Relaxed surfaces of Mg3Pd20Si6 (I4/mmm)

Miller indices refer to the conventional cell with roughly a = 4.0 Å, c = 56.7 Å. A slab's termination, or an adsorbate's site, needn't be the most stable one. Unless it was free, the lattice is the bulk crystal's, which may come from another functional.

A (001) slab (6 Mg, 40 Pd and 12 Si atoms), relaxed in RPBE with the first 42 atoms held:
58
Lattice="5.7156 0 0 0 5.7156 0 0 0 41.5341" pbc="T T F"
Si 2.858 0 10.28
Si 0 2.858 10.28
Pd 1.429 1.429 11.777
Pd 4.287 1.429 11.777
Pd 1.429 4.287 11.777
Pd 4.287 4.287 11.777
Si 0 0 13.312
Si 2.858 2.858 13.312
Pd 1.429 1.429 14.657
Pd 4.287 1.429 14.657
Pd 1.429 4.287 14.657
Pd 4.287 4.287 14.657
Pd 0 0 16.723
Mg 2.858 0 16.711
Mg 0 2.858 16.711
Pd 2.858 2.858 16.723
Pd 1.429 1.429 18.775
Pd 4.287 1.429 18.775
Pd 1.429 4.287 18.775
Pd 4.287 4.287 18.775
Si 0 0 20.128
Si 2.858 2.858 20.128
Pd 1.429 1.429 21.644
Pd 4.287 1.429 21.644
Pd 1.429 4.287 21.644
Pd 4.287 4.287 21.644
Si 2.858 0 23.161
Si 0 2.858 23.161
Pd 1.429 1.429 24.514
Pd 4.287 1.429 24.514
Pd 1.429 4.287 24.514
Pd 4.287 4.287 24.514
Mg 0 0 26.577
Pd 2.858 0 26.565
Pd 0 2.858 26.565
Mg 2.858 2.858 26.577
Pd 1.429 1.429 28.631
Pd 4.287 1.429 28.631
Pd 1.429 4.287 28.631
Pd 4.287 4.287 28.631
Si 2.858 0 29.976
Si 0 2.858 29.976
Mg 0 0 7.182
Mg 2.858 2.858 7.182
Pd 1.429 1.429 8.907
Pd 4.287 1.429 8.907
Pd 1.429 4.287 8.907
Pd 4.287 4.287 8.907
Pd 1.45 1.408 31.494
Pd 4.308 1.45 31.494
Pd 1.408 4.266 31.494
Pd 4.266 4.308 31.494
Si 0 0 33.059
Si 2.858 2.858 33.059
Pd 3.869 1.011 34.227
Pd 1.011 1.847 34.227
Pd 4.705 3.869 34.227
Pd 1.847 4.705 34.227

A (001) slab with H added as an adsorbate (1 H, 6 Mg, 40 Pd and 12 Si atoms), relaxed in RPBE with the first 48 atoms held:
59
Lattice="5.7156 0 0 0 5.7156 0 0 0 41.5341" pbc="T T F"
Mg 0 0 5.932
Mg 2.858 2.858 5.932
Pd 1.429 1.429 7.657
Pd 4.287 1.429 7.657
Pd 1.429 4.287 7.657
Pd 4.287 4.287 7.657
Si 2.858 0 9.03
Si 0 2.858 9.03
Pd 1.429 1.429 10.527
Pd 4.287 1.429 10.527
Pd 1.429 4.287 10.527
Pd 4.287 4.287 10.527
Si 0 0 12.062
Si 2.858 2.858 12.062
Pd 1.429 1.429 13.407
Pd 4.287 1.429 13.407
Pd 1.429 4.287 13.407
Pd 4.287 4.287 13.407
Pd 0 0 15.473
Mg 2.858 0 15.461
Mg 0 2.858 15.461
Pd 2.858 2.858 15.473
Pd 1.429 1.429 17.525
Pd 4.287 1.429 17.525
Pd 1.429 4.287 17.525
Pd 4.287 4.287 17.525
Si 0 0 18.878
Si 2.858 2.858 18.878
Pd 1.429 1.429 20.394
Pd 4.287 1.429 20.394
Pd 1.429 4.287 20.394
Pd 4.287 4.287 20.394
Si 2.858 0 21.911
Si 0 2.858 21.911
Pd 1.429 1.429 23.264
Pd 4.287 1.429 23.264
Pd 1.429 4.287 23.264
Pd 4.287 4.287 23.264
Mg 0 0 25.327
Pd 2.858 0 25.315
Pd 0 2.858 25.315
Mg 2.858 2.858 25.327
Pd 1.429 1.429 27.381
Pd 4.287 1.429 27.381
Pd 1.429 4.287 27.381
Pd 4.287 4.287 27.381
Si 2.858 0 28.726
Si 0 2.858 28.726
Pd 4.307 1.449 30.244
Pd 1.401 4.259 30.228
Pd 1.442 1.39 30.258
Pd 4.248 4.3 30.258
Si 2.82 2.852 31.81
Si 5.71 5.678 31.81
Pd 3.791 0.933 32.912
Pd 0.969 1.839 32.998
Pd 4.697 3.827 32.998
Pd 1.779 4.637 33.073
H 0.614 3.472 33.918

A (001) slab with H added as an adsorbate (1 H, 6 Mg, 40 Pd and 12 Si atoms), relaxed in RPBE with the first 48 atoms held:
59
Lattice="5.7156 0 0 0 5.7156 0 0 0 41.5341" pbc="T T F"
Mg 0 0 5.932
Mg 2.858 2.858 5.932
Pd 1.429 1.429 7.657
Pd 4.287 1.429 7.657
Pd 1.429 4.287 7.657
Pd 4.287 4.287 7.657
Si 2.858 0 9.03
Si 0 2.858 9.03
Pd 1.429 1.429 10.527
Pd 4.287 1.429 10.527
Pd 1.429 4.287 10.527
Pd 4.287 4.287 10.527
Si 0 0 12.062
Si 2.858 2.858 12.062
Pd 1.429 1.429 13.407
Pd 4.287 1.429 13.407
Pd 1.429 4.287 13.407
Pd 4.287 4.287 13.407
Pd 0 0 15.473
Mg 2.858 0 15.461
Mg 0 2.858 15.461
Pd 2.858 2.858 15.473
Pd 1.429 1.429 17.525
Pd 4.287 1.429 17.525
Pd 1.429 4.287 17.525
Pd 4.287 4.287 17.525
Si 0 0 18.878
Si 2.858 2.858 18.878
Pd 1.429 1.429 20.394
Pd 4.287 1.429 20.394
Pd 1.429 4.287 20.394
Pd 4.287 4.287 20.394
Si 2.858 0 21.911
Si 0 2.858 21.911
Pd 1.429 1.429 23.264
Pd 4.287 1.429 23.264
Pd 1.429 4.287 23.264
Pd 4.287 4.287 23.264
Mg 0 0 25.327
Pd 2.858 0 25.315
Pd 0 2.858 25.315
Mg 2.858 2.858 25.327
Pd 1.429 1.429 27.381
Pd 4.287 1.429 27.381
Pd 1.429 4.287 27.381
Pd 4.287 4.287 27.381
Si 2.858 0 28.726
Si 0 2.858 28.726
Pd 1.457 1.402 30.232
Pd 4.259 4.315 30.232
Pd 4.316 1.459 30.259
Pd 1.4 4.257 30.259
Si 0.001 0.001 31.801
Si 2.858 2.858 31.801
Pd 3.848 0.99 33.004
Pd 1.01 1.849 32.973
Pd 4.707 3.868 32.973
Pd 1.87 4.728 33.003
H 2.859 0.001 34.113

A (001) slab with H added as an adsorbate (1 H, 6 Mg, 40 Pd and 12 Si atoms), relaxed in RPBE with the first 50 atoms held:
59
Lattice="5.7156 0 0 0 5.7156 0 0 0 41.5341" pbc="T T F"
Pd 3.869 1.011 6.057
Pd 1.011 1.847 6.057
Pd 4.705 3.869 6.057
Pd 1.847 4.705 6.057
Si 0 0 7.225
Si 2.858 2.858 7.225
Pd 1.45 1.408 8.79
Pd 4.308 1.45 8.79
Pd 1.408 4.266 8.79
Pd 4.266 4.308 8.79
Si 2.858 0 10.308
Si 0 2.858 10.308
Pd 1.429 1.429 11.653
Pd 4.287 1.429 11.653
Pd 1.429 4.287 11.653
Pd 4.287 4.287 11.653
Mg 0 0 13.707
Pd 2.858 0 13.719
Pd 0 2.858 13.719
Mg 2.858 2.858 13.707
Pd 1.429 1.429 15.771
Pd 4.287 1.429 15.771
Pd 1.429 4.287 15.771
Pd 4.287 4.287 15.771
Si 2.858 0 17.124
Si 0 2.858 17.124
Pd 1.429 1.429 18.64
Pd 4.287 1.429 18.64
Pd 1.429 4.287 18.64
Pd 4.287 4.287 18.64
Si 0 0 20.157
Si 2.858 2.858 20.157
Pd 1.429 1.429 21.51
Pd 4.287 1.429 21.51
Pd 1.429 4.287 21.51
Pd 4.287 4.287 21.51
Pd 0 0 23.561
Mg 2.858 0 23.573
Mg 0 2.858 23.573
Pd 2.858 2.858 23.561
Pd 1.429 1.429 25.627
Pd 4.287 1.429 25.627
Pd 1.429 4.287 25.627
Pd 4.287 4.287 25.627
Si 0 0 26.972
Si 2.858 2.858 26.972
Pd 1.429 1.429 28.507
Pd 4.287 1.429 28.507
Pd 1.429 4.287 28.507
Pd 4.287 4.287 28.507
Si 2.863 0.006 29.997
Si 5.71 2.852 29.997
Pd 1.429 1.429 31.353
Pd 1.429 4.287 31.357
Pd 4.287 4.287 31.353
Pd 4.286 1.428 31.467
Mg 2.793 2.922 33.107
Mg 0.064 5.65 33.107
H 4.287 1.429 33.206
